Relaxed structures from a DFT study of a free-standing (010) film of 6 cation layers cut from antipolar orthorhombic (Pbca) Hf0.5Zr0.5O2; indexed on a 10.0 × 5.2 × 5.1 Å cell, Hf and Zr in alternate planes, bare

They can include metastable forms, forms that only their symmetry keeps from distorting, and reference structures, such as a clean host or a free molecule. Many lattices were held, and may come from another functional. Learned potentials proposed many of the starting structures, and made any amorphous part.

A film (12 Hf, 48 O and 12 Zr atoms), relaxed in r2SCAN+rVV10:
72
Lattice="5.0634 0 0 0 10.0227 0 0 0 29.2" pbc="T T F"
O 2.434 4.9 6.995
O 0.088 9.912 6.995
O 2.405 2.135 7.068
O 0.119 7.147 7.068
Hf 1.207 1.027 8.115
Zr 3.261 3.521 8.147
Hf 1.317 6.039 8.115
Zr 4.326 8.533 8.148
O 4.71 2.16 8.756
O 2.877 7.172 8.757
O 4.973 4.822 9.182
O 2.614 9.834 9.181
O 2.414 4.843 9.579
O 0.11 9.854 9.58
O 2.152 2.354 9.755
O 0.372 7.366 9.755
Zr 3.815 1.149 10.426
Zr 3.773 6.16 10.427
Hf 1.173 3.858 10.868
Hf 1.352 8.869 10.868
O 4.429 2.909 11.332
O 3.159 7.92 11.333
O 0.042 0.234 11.97
O 2.552 0.257 12.003
O 2.484 5.245 11.97
O 5.037 5.268 12.003
O 1.873 2.871 12.556
O 0.653 7.882 12.556
Zr 3.759 3.863 13.094
Zr 3.831 8.874 13.093
Hf 1.25 1.152 13.466
Hf 1.277 6.163 13.466
O 4.432 2.107 13.935
O 3.158 7.118 13.935
O 0.007 4.791 14.531
O 2.521 9.802 14.531
O 2.52 4.778 14.648
O 0.008 9.789 14.648
O 1.888 2.132 15.225
O 0.64 7.144 15.226
Zr 3.812 1.176 15.714
Zr 3.779 6.187 15.714
Hf 1.239 3.866 16.081
Hf 1.289 8.878 16.081
O 4.431 2.93 16.555
O 3.16 7.941 16.555
O 0.079 0.28 17.128
O 2.45 5.291 17.128
O 2.586 0.223 17.299
O 5.006 5.235 17.299
O 1.942 2.894 17.829
O 0.587 7.906 17.829
Zr 3.763 3.864 18.355
Zr 3.83 8.876 18.354
Hf 1.372 1.156 18.718
Hf 1.158 6.167 18.717
O 4.667 2.217 19.244
O 2.927 7.229 19.244
O 2.428 4.824 19.699
O 0.102 9.834 19.699
O 4.963 4.843 19.877
O 2.631 9.856 19.877
O 2.146 2.124 20.56
O 0.386 7.134 20.562
Zr 4.118 1.224 21.033
Zr 3.477 6.236 21.032
Hf 1.244 3.803 21.146
Hf 1.288 8.814 21.145
O 4.737 2.855 21.925
O 2.859 7.868 21.925
O 2.363 5.003 22.205
O 0.172 10.015 22.205

A film (12 Hf, 48 O and 12 Zr atoms), relaxed in r2SCAN+rVV10:
72
Lattice="5.0634 0 0 0 10.0227 0 0 0 29.2" pbc="T T F"
O 2.434 4.895 7.015
O 0.085 9.907 7.015
O 2.403 2.13 7.086
O 0.118 7.142 7.086
Hf 1.204 1.023 8.134
Hf 1.316 6.034 8.134
Zr 3.259 3.516 8.167
Zr 4.325 8.527 8.167
O 4.708 2.155 8.776
O 2.876 7.166 8.777
O 4.972 4.816 9.198
O 2.612 9.827 9.198
O 2.413 4.839 9.602
O 0.108 9.851 9.602
O 2.149 2.349 9.773
O 0.371 7.361 9.773
Zr 3.808 1.141 10.446
Zr 3.775 6.153 10.446
Hf 1.17 3.853 10.888
Hf 1.35 8.864 10.888
O 4.426 2.902 11.353
O 3.157 7.914 11.353
O 0.031 0.222 11.997
O 2.542 0.255 12.014
O 2.489 5.234 11.996
O 5.042 5.266 12.014
O 1.863 2.865 12.577
O 0.656 7.876 12.576
Zr 3.758 3.853 13.11
Zr 3.826 8.865 13.11
Hf 1.233 1.15 13.486
Hf 1.287 6.161 13.486
O 4.408 2.096 13.954
O 3.176 7.108 13.954
O 0.013 4.77 14.527
O 2.507 9.782 14.527
O 2.528 4.779 14.71
O 5.056 9.79 14.71
O 1.865 2.127 15.231
O 0.656 7.138 15.231
Zr 3.767 1.159 15.739
Zr 3.818 6.17 15.739
Hf 1.223 3.871 16.109
Hf 1.298 8.882 16.109
O 4.411 2.894 16.612
O 3.173 7.904 16.612
O 2.549 0.22 17.232
O 0.033 0.267 17.233
O 5.035 5.232 17.233
O 2.487 5.278 17.233
O 1.891 2.875 17.824
O 0.63 7.886 17.823
Zr 3.688 3.83 18.333
Zr 3.896 8.841 18.333
Hf 1.304 1.133 18.782
Hf 1.217 6.145 18.782
O 4.753 2.358 19.437
O 2.831 7.369 19.437
O 4.898 4.857 19.622
O 2.687 9.868 19.622
O 2.367 4.832 20.049
O 0.154 9.844 20.05
O 2.216 2.192 20.402
O 0.305 7.204 20.401
Hf 0.75 3.535 20.97
Hf 1.772 8.546 20.969
Zr 3.753 1.031 21.153
Zr 3.831 6.042 21.153
O 4.982 2.167 22.12
O 2.603 7.178 22.12
O 5.017 4.9 22.185
O 2.568 9.91 22.185

A film (12 Hf, 48 O and 12 Zr atoms), relaxed in r2SCAN+rVV10:
72
Lattice="5.0634 0 0 0 10.0227 0 0 0 29.2" pbc="T T F"
O 2.646 0.015 6.987
O 4.947 5.027 6.987
O 2.208 2.849 7.266
O 0.322 7.86 7.266
Zr 3.793 3.81 7.988
Zr 3.801 8.822 7.987
Hf 1.562 1.24 8.2
Hf 0.968 6.251 8.2
O 4.695 2.104 8.57
O 2.899 7.116 8.57
O 2.421 4.848 9.324
O 0.109 9.86 9.324
O 4.981 4.835 9.493
O 2.612 9.846 9.493
O 2.109 2.234 9.944
O 0.422 7.245 9.944
Zr 3.909 1.161 10.47
Zr 3.685 6.172 10.47
Hf 1.233 3.884 10.836
Hf 1.298 8.896 10.836
O 4.48 2.92 11.318
O 3.114 7.931 11.318
O 0.079 0.237 11.901
O 2.451 5.249 11.901
O 2.601 0.265 12.083
O 4.994 5.276 12.083
O 1.89 2.907 12.605
O 0.641 7.918 12.605
Zr 3.771 3.852 13.112
Zr 3.823 8.863 13.112
Hf 1.292 1.164 13.479
Hf 1.24 6.176 13.479
O 4.455 2.107 13.93
O 3.14 7.118 13.93
O 2.512 4.791 14.635
O 5.062 4.787 14.578
O 0.02 9.802 14.635
O 2.533 9.799 14.578
O 1.911 2.134 15.235
O 0.621 7.146 15.236
Zr 3.827 1.168 15.723
Zr 3.768 6.179 15.723
Hf 1.24 3.865 16.086
Hf 1.292 8.876 16.086
O 4.439 2.922 16.566
O 3.156 7.934 16.566
O 0.088 0.271 17.13
O 2.444 5.283 17.13
O 2.597 0.22 17.315
O 4.999 5.232 17.315
O 1.944 2.888 17.839
O 0.589 7.899 17.839
Zr 3.764 3.853 18.365
Zr 3.832 8.865 18.364
Hf 1.38 1.149 18.729
Hf 1.153 6.16 18.729
O 4.671 2.208 19.253
O 2.926 7.22 19.253
O 2.426 4.816 19.704
O 0.108 9.827 19.704
O 4.96 4.833 19.892
O 2.637 9.845 19.891
O 2.151 2.115 20.565
O 0.383 7.126 20.567
Zr 4.122 1.21 21.04
Zr 3.476 6.221 21.04
Hf 1.244 3.79 21.153
Hf 1.291 8.802 21.153
O 4.741 2.839 21.936
O 2.857 7.851 21.936
O 2.364 4.987 22.213
O 0.173 10 22.213
